Relaxed structures from a DFT study of these cases:
- a regular Si-Si bond with added 2 H near the interface of nitrided SiO2 on Si(001)
- a regular Si-Si bond near the interface of nitrided SiO2 on Si(001)

They can include metastable forms and reference structures, such as a clean host or a free molecule. Learned potentials proposed many of the starting structures, and made any amorphous part.

A periodic cell (H7N9O79Si169, charge +2), relaxed in r2SCAN:
264
Lattice="12.1738 0 0 0 12.1738 0 0.1774 0.0424 29.7856" pbc="T T T"
O 0.746 5.771 0.128
O 4.862 9.848 0.169
O 7.218 2.592 0.302
Si 10.698 11.716 0.336
Si 1.614 0.287 0.37
Si 4.035 5.384 0.548
Si 8.767 3.047 0.557
O 1.289 3.411 0.64
Si 10.763 7.88 0.597
Si 6.36 10.362 0.612
Si 5.785 1.915 0.666
Si 8.484 7 0.735
Si 3.417 9.282 0.726
Si 0.075 6.341 1.554
Si 9.793 1.257 1.733
Si 1.412 2.21 1.745
Si 10.945 9.873 1.812
Si 4.855 3.666 1.899
Si 8.612 4.964 1.882
Si 3.758 7.291 1.872
Si 7.348 8.647 1.912
Si 6.107 0.037 2.001
Si 2.42 10.939 1.971
Si 11.644 1.842 3.098
Si 10.56 5.441 3.086
Si 1.84 6.756 3.119
Si 8.029 0.617 3.216
Si 3.081 2.971 3.247
Si 6.739 4.324 3.193
Si 5.555 7.919 3.243
Si 9.167 9.287 3.249
Si 0.596 10.303 3.247
Si 4.244 11.644 3.299
Si 9.858 7.327 4.443
Si 0.036 0.028 4.527
Si 7.38 2.476 4.529
Si 11.056 3.65 4.517
Si 2.431 4.885 4.48
Si 6.149 6.105 4.597
Si 1.254 8.506 4.584
Si 4.899 9.762 4.568
Si 3.703 1.248 4.686
Si 8.581 11.03 4.66
Si 1.838 0.623 5.949
Si 5.576 1.863 5.944
Si 9.208 3.082 5.885
Si 0.663 4.279 5.906
Si 4.271 5.489 5.876
Si 8.028 6.723 5.864
Si 11.603 7.918 5.915
Si 3.087 9.136 5.924
Si 6.724 10.381 5.937
Si 10.431 11.616 5.958
Si 7.376 8.535 7.249
Si 6.142 0.026 7.302
Si 9.805 1.272 7.282
Si 1.262 2.471 7.286
Si 4.918 3.692 7.271
Si 8.603 4.91 7.256
Si 0.048 6.102 7.272
Si 3.695 7.303 7.27
Si 11.021 9.754 7.281
Si 2.473 10.959 7.281
Si 7.984 0.632 8.631
Si 11.62 1.874 8.649
Si 3.095 3.071 8.638
Si 6.754 4.316 8.614
Si 10.41 5.516 8.641
Si 1.873 6.708 8.64
Si 5.54 7.917 8.61
Si 9.184 9.152 8.629
Si 4.301 11.583 8.633
Si 0.67 10.341 8.651
Si 0.062 0.018 9.97
Si 3.686 1.234 9.981
Si 7.368 2.473 9.955
Si 11.031 3.707 10
Si 2.509 4.903 10.015
Si 6.152 6.125 10.011
Si 9.79 7.336 10.01
Si 1.264 8.517 10.024
Si 4.905 9.739 9.976
Si 8.579 10.972 9.988
Si 5.53 1.859 11.289
Si 9.192 3.1 11.315
Si 6.733 10.35 11.321
Si 10.423 11.576 11.323
Si 1.871 0.61 11.353
Si 0.685 4.291 11.372
Si 4.329 5.542 11.392
Si 7.975 6.721 11.385
Si 11.605 7.933 11.392
Si 3.09 9.129 11.379
Si 9.836 1.265 12.612
Si 6.085 12.19 12.623
Si 1.319 2.45 12.705
Si 4.987 3.68 12.67
Si 8.586 4.878 12.738
Si 12.22 6.099 12.745
Si 7.34 8.553 12.728
Si 11.001 9.782 12.741
Si 2.429 10.944 12.731
Si 3.716 7.36 12.812
Si 7.959 0.668 13.851
Si 11.646 1.837 14.022
Si 3.191 3.071 14.014
Si 4.271 11.565 14.024
Si 6.768 4.258 14.104
Si 10.419 5.425 14.114
Si 1.84 6.72 14.13
Si 9.164 9.188 14.072
Si 5.574 7.967 14.18
Si 0.615 10.361 14.174
Si 8.53 11.121 15.289
Si 3.754 1.236 15.37
Si 7.407 2.373 15.361
Si 2.529 4.848 15.38
Si 9.774 7.3 15.356
Si 12.198 0.068 15.502
Si 11.052 3.585 15.485
Si 6.162 6.044 15.497
Si 4.961 9.874 15.516
Si 1.199 8.522 15.573
Si 5.759 1.259 16.604
Si 9.379 2.406 16.639
Si 10.111 12.194 16.646
Si 1.864 0.956 16.722
Si 0.876 3.889 16.717
Si 4.175 5.825 16.74
Si 7.933 6.964 16.722
Si 6.615 11.199 16.657
Si 3.212 8.892 16.785
Si 11.386 8.01 16.883
O 7.24 8.479 17.022
H 10.846 9.415 17.012
O 3.711 7.365 17.065
O 1.384 2.423 17.295
H 0.331 10.016 17.519
H 5.598 1.758 18.014
O 0.7 4.9 17.987
O 2.323 12.192 18.019
O 9.072 3.13 18.142
O 4.241 5.173 18.242
N 9.961 11.377 18.252
N 3.033 9.507 18.444
O 0.431 10.497 18.379
N 7.154 10.781 18.369
Si 7.019 9.064 18.524
Si 2.093 10.85 18.853
Si 8.419 6.69 19.026
O 5.561 8.691 19.057
Si 8.472 11.554 19.08
H 6.969 1.12 19.202
Si 11.199 7.444 19.248
O 7.946 1.087 19.302
Si 11.126 10.567 19.263
O 8.142 8.288 19.42
Si 8.402 2.819 19.554
Si 0.842 5.219 19.563
O 7.153 5.843 19.555
Si 4.065 8.723 19.634
N 9.954 6.208 19.696
Si 3.797 5.591 19.75
O 0.434 6.793 19.756
O 6.899 3.312 19.89
O 3.668 7.195 19.969
O 2.34 4.96 20.092
N 10.975 9.019 20.054
O 11.885 4.347 20.328
O 1.945 11.034 20.429
O 11.373 11.702 20.391
Si 6.533 4.77 20.582
O 8.793 11.2 20.616
O 4.94 4.942 20.702
N 9.401 3.317 20.835
Si 10.386 4.828 20.751
O 4.04 9.648 20.967
Si 10.131 11.697 21.458
Si 2.916 10.584 21.677
Si 10.749 9.004 21.819
O 7.347 4.993 21.955
O 9.86 0.935 22.068
O 9.428 8.197 22.245
O 10.479 5.358 22.288
O 3.467 11.962 22.292
Si 9.306 2.416 22.366
O 10.508 10.502 22.43
O 12.06 8.464 22.58
O 2.165 9.7 22.77
O 7.833 2.224 23.022
O 5.834 0.511 23.074
O 10.379 3.026 23.374
Si 7.052 5.643 23.42
O 5.457 5.527 23.48
O 7.446 7.208 23.546
Si 4.296 0.329 23.57
O 0.425 4.449 23.616
Si 10.995 4.506 23.585
Si 0.953 9.096 23.642
Si 8.749 8.161 23.741
Si 6.971 1.218 23.999
O 2.901 5.237 23.999
O 3.849 1.783 24.154
O 8.403 9.65 24.297
O 7.927 0.066 24.545
O 7.81 4.763 24.542
Si 4.37 5.434 24.648
O 1.431 7.901 24.602
O 0.359 10.275 24.55
Si 1.583 4.639 24.725
H 9.687 7.523 24.654
O 4.139 11.39 24.729
O 10.375 5.046 24.962
O 10.293 11.454 25.069
O 6.177 1.951 25.237
Si 8.74 10.995 25.162
Si 4.619 2.463 25.449
O 1.884 3.288 25.545
O 4.668 4.084 25.492
O 4.503 6.798 25.499
Si 8.971 4.628 25.679
Si 11.661 10.919 25.742
O 1.105 5.648 25.868
O 5.351 9.393 25.88
Si 0.895 7.219 25.977
Si 4.346 10.652 26.144
O 11.496 7.435 26.221
O 9.051 3.122 26.253
Si 5.253 7.869 26.465
O 0.361 12.047 26.486
O 2.964 10.001 26.706
O 8.367 10.762 26.708
O 6.731 7.356 26.781
N 3.768 2.044 26.901
O 8.684 5.634 26.881
O 11.245 9.873 26.889
Si 2.283 2.931 27.082
O 1.689 7.781 27.247
O 9.204 8.184 27.227
O 4.847 11.749 27.238
Si 10.8 8.396 27.317
O 10.79 1.466 27.465
Si 8.128 7.011 27.494
Si 9.393 2.25 27.592
O 1.143 2.021 27.731
Si 2.859 8.746 27.741
Si 12.241 0.836 27.764
H 7.26 1.344 27.842
O 4.289 7.965 27.765
N 8.226 1.039 27.859
O 2.334 4.246 28.047
Si 4.208 0.843 28.051
Si 8.44 11.541 28.132
O 9.543 3.303 28.831
O 11.329 8.091 28.795
O 9.864 11.315 28.898
O 2.944 0.411 28.968
O 5.351 1.474 29.006
O 7.291 10.84 29.023
O 7.913 6.822 29.067
H 5.12 5.625 29.172
O 2.554 9.201 29.245
N 0.211 0.101 29.344
Si 2.092 4.702 29.605

A periodic cell (H7N9O79Si169, charge +2), relaxed in HSE06:
264
Lattice="12.1738 0 0 0 12.1738 0 0.1774 0.0424 29.7856" pbc="T T T"
O 0.734 5.757 0.152
O 4.872 9.833 0.187
O 7.212 2.593 0.337
Si 10.699 11.726 0.34
Si 1.609 0.294 0.375
Si 8.76 3.047 0.574
Si 4.02 5.379 0.569
Si 10.76 7.881 0.612
Si 6.364 10.36 0.622
Si 5.779 1.913 0.678
O 1.28 3.406 0.666
Si 3.423 9.273 0.729
Si 8.489 6.996 0.75
Si 0.067 6.339 1.567
Si 9.789 1.257 1.744
Si 1.405 2.204 1.763
Si 10.938 9.88 1.816
Si 4.85 3.663 1.911
Si 8.607 4.962 1.899
Si 3.751 7.287 1.887
Si 7.345 8.643 1.918
Si 6.099 0.033 2.009
Si 2.416 10.933 1.964
Si 11.636 1.841 3.107
Si 10.555 5.443 3.094
Si 1.832 6.758 3.127
Si 8.023 0.614 3.218
Si 6.731 4.323 3.201
Si 5.552 7.916 3.248
Si 9.162 9.289 3.249
Si 0.592 10.302 3.244
Si 3.076 2.969 3.256
Si 4.233 11.64 3.298
Si 9.85 7.329 4.439
Si 0.03 0.024 4.525
Si 7.373 2.474 4.528
Si 11.051 3.65 4.52
Si 2.425 4.885 4.481
Si 6.142 6.104 4.6
Si 1.244 8.507 4.584
Si 4.89 9.76 4.564
Si 3.696 1.244 4.686
Si 8.571 11.029 4.66
Si 1.829 0.622 5.943
Si 5.569 1.86 5.939
Si 9.201 3.082 5.879
Si 0.658 4.279 5.903
Si 4.262 5.489 5.873
Si 8.022 6.724 5.858
Si 11.592 7.921 5.91
Si 3.078 9.134 5.918
Si 6.713 10.381 5.931
Si 10.423 11.616 5.951
Si 8.594 4.909 7.247
Si 7.367 8.535 7.237
Si 6.131 0.025 7.294
Si 9.799 1.272 7.27
Si 1.257 2.47 7.277
Si 4.908 3.689 7.26
Si 12.211 6.103 7.26
Si 3.684 7.303 7.263
Si 11.01 9.757 7.271
Si 2.464 10.959 7.268
Si 7.977 0.632 8.614
Si 11.613 1.875 8.634
Si 3.088 3.068 8.628
Si 6.743 4.312 8.597
Si 10.401 5.515 8.626
Si 1.859 6.706 8.626
Si 5.531 7.92 8.594
Si 9.173 9.156 8.614
Si 0.66 10.345 8.634
Si 4.287 11.583 8.621
Si 7.357 2.468 9.936
Si 12.232 0.023 9.952
Si 3.672 1.23 9.971
Si 11.024 3.707 9.981
Si 2.49 4.898 9.998
Si 6.133 6.121 9.985
Si 9.778 7.338 9.986
Si 1.253 8.521 9.997
Si 4.897 9.742 9.959
Si 8.569 10.976 9.971
Si 1.857 0.611 11.347
Si 5.522 1.846 11.268
Si 9.184 3.097 11.287
Si 7.956 6.72 11.348
Si 3.078 9.13 11.347
Si 6.723 10.365 11.303
Si 10.417 11.584 11.296
Si 0.672 4.281 11.359
Si 4.308 5.545 11.364
Si 11.595 7.938 11.358
Si 6.083 0.02 12.628
Si 9.835 1.269 12.589
Si 4.949 3.67 12.623
Si 1.292 2.443 12.71
Si 8.574 4.88 12.694
Si 12.225 6.11 12.705
Si 7.318 8.55 12.684
Si 11.008 9.794 12.701
Si 2.434 10.94 12.705
Si 3.681 7.36 12.778
Si 7.973 0.691 13.842
Si 11.614 1.812 14.035
Si 3.179 3.054 13.997
Si 6.739 4.253 14.026
Si 10.411 5.444 14.047
Si 9.152 9.193 13.999
Si 4.263 11.565 14.017
Si 1.819 6.73 14.121
Si 5.53 8.013 14.13
Si 0.63 10.33 14.135
Si 8.451 11.09 15.244
Si 7.324 2.385 15.327
Si 2.512 4.837 15.344
Si 9.834 7.335 15.297
Si 3.736 1.227 15.362
Si 11.073 3.636 15.436
Si 6.05 6.029 15.384
Si 12.242 0.023 15.475
Si 4.925 9.884 15.53
Si 1.182 8.517 15.572
Si 7.823 7.083 16.381
Si 5.718 1.278 16.623
Si 9.241 2.782 16.597
Si 10.221 11.735 16.599
Si 1.867 0.913 16.743
Si 0.885 3.87 16.699
Si 4.129 5.824 16.72
Si 6.582 11.225 16.675
H 9.774 1.257 16.801
Si 3.174 8.894 16.807
Si 11.383 8.084 16.875
H 10.819 9.472 16.857
O 3.702 7.364 17.018
O 7.245 8.456 17.037
O 1.349 2.391 17.256
H 8.46 6.391 17.729
H 5.568 1.832 17.993
O 0.715 4.88 17.958
O 2.319 12.149 18.006
O 8.983 3.375 18.109
O 4.254 5.175 18.208
N 9.989 11.255 18.231
N 7.21 10.812 18.319
N 3.025 9.493 18.446
O 0.431 10.448 18.401
Si 7.034 9.123 18.517
Si 1.971 10.796 18.835
O 5.587 8.745 19.052
Si 8.5 11.687 19.057
O 8.289 1.137 19.157
Si 8.443 6.721 19.301
Si 11.225 7.491 19.266
Si 11.234 10.559 19.252
O 8.165 8.306 19.382
Si 8.406 2.732 19.502
Si 0.857 5.22 19.529
O 7.145 5.867 19.592
Si 4.076 8.746 19.624
Si 3.824 5.592 19.725
O 0.455 6.793 19.693
N 9.988 6.234 19.767
O 6.924 3.294 19.882
O 3.736 7.193 19.933
O 2.357 4.979 20.052
N 10.979 9.016 20.078
O 11.903 4.348 20.289
O 1.977 11.034 20.423
O 11.332 11.721 20.382
Si 6.542 4.713 20.583
O 8.757 11.201 20.576
O 4.951 4.912 20.666
N 9.407 3.306 20.799
Si 10.407 4.776 20.76
O 4.046 9.624 20.979
Si 10.08 11.693 21.418
Si 2.919 10.578 21.664
Si 10.73 9.02 21.826
O 7.344 4.989 21.953
O 9.825 0.918 22.065
O 9.413 8.197 22.25
Si 9.297 2.403 22.333
O 10.517 5.321 22.284
O 3.474 11.94 22.311
O 10.459 10.511 22.413
O 12.032 8.488 22.606
O 2.159 9.694 22.76
O 7.83 2.231 23.02
O 5.835 0.507 23.082
O 10.372 3 23.354
Si 7.043 5.641 23.416
O 5.449 5.517 23.468
O 7.432 7.206 23.529
Si 4.303 0.314 23.578
O 0.427 4.411 23.64
Si 10.999 4.465 23.588
Si 0.946 9.117 23.641
Si 8.727 8.168 23.742
Si 6.973 1.222 23.991
O 2.899 5.242 24.008
O 3.846 1.762 24.169
O 8.378 9.649 24.31
O 7.799 4.777 24.547
O 7.923 0.073 24.555
Si 4.372 5.427 24.644
O 1.405 7.92 24.61
O 0.368 10.301 24.555
Si 1.586 4.638 24.736
H 9.659 7.526 24.661
O 4.16 11.383 24.747
O 10.365 5.019 24.952
O 10.28 11.433 25.079
O 6.177 1.953 25.23
Si 8.724 10.996 25.166
Si 4.62 2.455 25.447
O 4.666 4.076 25.483
O 4.531 6.786 25.496
O 1.9 3.299 25.566
Si 8.962 4.629 25.677
Si 11.653 10.916 25.745
O 1.105 5.657 25.865
O 5.351 9.386 25.908
Si 0.882 7.224 25.978
O 11.485 7.416 26.243
Si 4.35 10.648 26.159
O 9.036 3.133 26.275
Si 5.253 7.86 26.475
O 0.331 12.049 26.503
O 2.971 9.998 26.72
O 8.356 10.778 26.717
O 6.726 7.357 26.82
N 3.778 2.051 26.913
O 8.685 5.644 26.873
O 11.253 9.857 26.886
Si 2.292 2.93 27.095
O 1.674 7.79 27.246
O 9.201 8.185 27.244
Si 10.797 8.391 27.328
O 4.834 11.748 27.258
O 10.794 1.5 27.489
Si 8.132 7.008 27.507
Si 9.388 2.264 27.609
O 1.152 2.012 27.73
Si 2.856 8.737 27.741
Si 12.234 0.847 27.772
H 7.265 1.349 27.838
O 4.273 7.94 27.761
N 8.229 1.048 27.88
Si 4.207 0.85 28.062
O 2.331 4.234 28.076
Si 8.443 11.55 28.14
O 11.314 8.097 28.813
O 9.53 3.312 28.853
O 9.867 11.331 28.904
O 2.946 0.432 28.989
O 5.348 1.477 29.021
O 7.307 10.847 29.048
O 7.938 6.804 29.08
H 5.102 5.627 29.195
O 2.566 9.187 29.249
N 0.208 0.116 29.355
Si 2.079 4.692 29.627

A periodic cell (H7N9O79Si169, charge +1, net moment 1 μB), relaxed in HSE06:
264
Lattice="12.1738 0 0 0 12.1738 0 0.1774 0.0424 29.7856" pbc="T T T"
O 0.734 5.755 0.151
O 4.871 9.835 0.187
O 7.213 2.595 0.332
Si 10.701 11.726 0.343
Si 1.611 0.293 0.378
Si 8.761 3.046 0.575
Si 4.019 5.38 0.571
Si 10.762 7.882 0.613
Si 6.364 10.36 0.624
Si 5.781 1.914 0.678
O 1.28 3.404 0.664
Si 3.423 9.274 0.731
Si 8.49 6.996 0.751
Si 0.067 6.339 1.568
Si 9.789 1.257 1.745
Si 1.406 2.204 1.765
Si 10.938 9.88 1.818
Si 4.852 3.665 1.911
Si 8.608 4.963 1.899
Si 3.751 7.289 1.889
Si 7.345 8.643 1.918
Si 6.1 0.035 2.009
Si 2.416 10.933 1.966
Si 11.636 1.843 3.108
Si 10.555 5.444 3.095
Si 1.831 6.76 3.129
Si 8.023 0.617 3.219
Si 6.732 4.326 3.202
Si 5.551 7.919 3.25
Si 9.16 9.292 3.249
Si 0.592 10.305 3.246
Si 3.077 2.973 3.256
Si 4.233 11.644 3.298
Si 9.848 7.333 4.439
Si 0.029 0.028 4.527
Si 7.374 2.476 4.529
Si 11.05 3.652 4.521
Si 2.425 4.888 4.483
Si 6.142 6.107 4.602
Si 1.242 8.51 4.585
Si 4.889 9.764 4.565
Si 3.696 1.248 4.686
Si 8.569 11.033 4.661
Si 1.83 0.628 5.942
Si 5.57 1.863 5.939
Si 9.2 3.085 5.882
Si 0.657 4.283 5.905
Si 4.263 5.494 5.876
Si 8.021 6.729 5.861
Si 11.588 7.928 5.91
Si 3.077 9.139 5.918
Si 6.711 10.387 5.933
Si 10.421 11.62 5.952
Si 8.592 4.913 7.249
Si 7.367 8.542 7.239
Si 6.129 0.03 7.299
Si 9.797 1.276 7.274
Si 1.255 2.474 7.28
Si 4.908 3.691 7.259
Si 12.206 6.109 7.257
Si 3.684 7.31 7.264
Si 11.008 9.763 7.273
Si 2.463 10.965 7.267
Si 7.976 0.637 8.62
Si 11.61 1.88 8.639
Si 3.089 3.07 8.626
Si 6.741 4.316 8.599
Si 10.399 5.521 8.627
Si 1.853 6.716 8.618
Si 5.532 7.93 8.598
Si 9.17 9.164 8.619
Si 0.658 10.359 8.632
Si 4.284 11.587 8.624
Si 7.354 2.475 9.94
Si 12.227 0.03 9.961
Si 3.664 1.231 9.975
Si 11.019 3.713 9.984
Si 2.482 4.905 9.982
Si 6.132 6.128 9.984
Si 9.776 7.343 9.986
Si 1.256 8.535 9.987
Si 4.904 9.752 9.967
Si 8.57 10.984 9.98
Si 5.516 1.848 11.266
Si 9.179 3.105 11.294
Si 4.291 5.56 11.346
Si 11.599 7.957 11.344
Si 3.077 9.141 11.343
Si 6.727 10.379 11.32
Si 10.414 11.592 11.311
Si 1.849 0.621 11.359
Si 0.675 4.285 11.352
Si 7.953 6.723 11.35
Si 6.097 0.044 12.649
Si 9.828 1.282 12.603
Si 4.92 3.682 12.591
Si 1.269 2.453 12.725
Si 8.567 4.886 12.703
Si 12.232 6.127 12.673
Si 7.326 8.554 12.689
Si 11.007 9.793 12.707
Si 2.433 10.943 12.708
Si 3.678 7.37 12.773
Si 7.986 0.705 13.883
Si 3.172 3.055 13.992
Si 6.697 4.245 13.995
Si 10.442 5.452 14.019
Si 9.155 9.189 14.013
Si 4.267 11.571 14.015
Si 11.596 1.816 14.064
Si 1.815 6.735 14.113
Si 5.528 8.013 14.124
Si 0.632 10.334 14.138
Si 7.323 2.433 15.342
Si 2.498 4.839 15.339
Si 9.839 7.313 15.289
Si 8.512 11.092 15.253
Si 3.74 1.231 15.363
Si 11.035 3.658 15.443
Si 6.043 6.023 15.363
Si 4.937 9.887 15.524
Si 12.219 12.179 15.475
Si 1.173 8.515 15.573
Si 7.841 7.014 16.38
Si 8.974 3.564 16.54
Si 5.732 1.276 16.616
Si 10.193 11.919 16.633
Si 1.848 0.909 16.717
Si 0.859 3.873 16.689
Si 4.126 5.825 16.705
Si 6.617 11.219 16.652
H 9.799 1.189 16.802
Si 3.178 8.895 16.793
Si 11.376 8.058 16.883
H 10.788 9.421 16.935
O 3.702 7.365 17.014
O 7.26 8.4 17.036
O 1.334 2.391 17.23
H 8.492 6.367 17.742
H 5.557 1.803 17.995
O 0.716 4.87 17.964
O 2.305 12.15 17.988
O 8.959 3.476 18.184
O 4.255 5.175 18.198
N 9.991 11.229 18.229
N 7.221 10.797 18.304
N 3.035 9.497 18.435
O 0.438 10.421 18.404
Si 7.049 9.104 18.497
Si 1.97 10.796 18.819
O 5.595 8.739 19.04
Si 8.517 11.68 19.04
O 8.294 1.136 19.151
Si 11.223 10.536 19.227
Si 8.448 6.704 19.296
Si 11.229 7.463 19.265
O 8.162 8.287 19.392
Si 8.4 2.723 19.509
Si 0.86 5.203 19.534
O 7.151 5.844 19.591
Si 4.085 8.743 19.605
Si 3.826 5.591 19.714
O 0.458 6.772 19.713
N 9.989 6.214 19.78
O 6.912 3.262 19.927
O 3.737 7.192 19.923
O 2.365 4.97 20.053
N 10.979 8.991 20.075
O 11.909 4.329 20.3
O 1.993 11.044 20.409
O 11.34 11.682 20.383
Si 6.541 4.699 20.584
O 8.748 11.205 20.574
O 4.951 4.914 20.664
N 9.41 3.284 20.816
Si 10.407 4.755 20.76
O 4.05 9.613 20.972
Si 10.081 11.673 21.405
Si 2.924 10.573 21.646
Si 10.729 9.004 21.812
O 7.34 4.986 21.958
O 9.846 0.892 22.081
Si 9.314 2.379 22.335
O 10.517 5.3 22.289
O 9.418 8.174 22.255
O 3.481 11.928 22.311
O 10.444 10.488 22.409
O 12.029 8.48 22.611
O 2.155 9.697 22.748
O 7.848 2.213 23.033
O 5.84 0.5 23.085
O 10.381 2.978 23.368
Si 7.045 5.636 23.416
O 5.451 5.517 23.476
O 7.434 7.2 23.545
Si 4.307 0.306 23.574
O 0.429 4.402 23.645
Si 11 4.447 23.588
Si 0.946 9.117 23.63
Si 8.737 8.154 23.743
Si 6.98 1.212 23.994
O 2.901 5.237 24.01
O 3.848 1.754 24.168
O 8.386 9.634 24.319
O 7.914 0.056 24.57
O 7.796 4.77 24.551
Si 4.374 5.422 24.647
O 1.413 7.925 24.608
O 0.373 10.3 24.553
Si 1.588 4.635 24.736
H 9.665 7.513 24.666
O 4.164 11.38 24.75
O 10.368 5.005 24.955
O 10.281 11.43 25.083
O 6.179 1.946 25.232
Si 8.728 10.984 25.168
Si 4.623 2.448 25.445
O 4.666 4.069 25.485
O 4.53 6.778 25.507
O 1.902 3.297 25.569
Si 8.963 4.622 25.675
Si 11.657 10.912 25.742
O 1.112 5.659 25.864
O 5.354 9.381 25.91
Si 0.889 7.226 25.972
O 11.492 7.414 26.243
Si 4.355 10.645 26.16
O 9.032 3.127 26.279
Si 5.256 7.855 26.478
O 0.333 12.045 26.504
O 2.976 9.997 26.723
O 8.364 10.767 26.723
O 6.729 7.353 26.824
N 3.779 2.045 26.912
O 8.688 5.637 26.873
O 11.258 9.854 26.885
Si 2.295 2.927 27.096
O 1.68 7.789 27.244
O 9.208 8.178 27.245
Si 10.803 8.387 27.327
O 4.839 11.745 27.261
O 10.796 1.496 27.49
Si 8.137 7.003 27.506
Si 9.389 2.259 27.61
O 1.154 2.009 27.73
Si 2.859 8.736 27.743
Si 12.236 0.843 27.772
H 7.268 1.34 27.831
O 4.277 7.94 27.766
N 8.232 1.041 27.882
Si 4.209 0.846 28.062
O 2.334 4.23 28.077
Si 8.447 11.544 28.142
O 11.318 8.096 28.813
O 9.533 3.307 28.854
O 9.871 11.327 28.906
O 2.948 0.429 28.989
O 5.348 1.477 29.021
O 7.309 10.843 29.049
O 7.941 6.8 29.079
H 5.098 5.628 29.194
O 2.567 9.185 29.25
N 0.21 0.114 29.356
Si 2.079 4.691 29.628
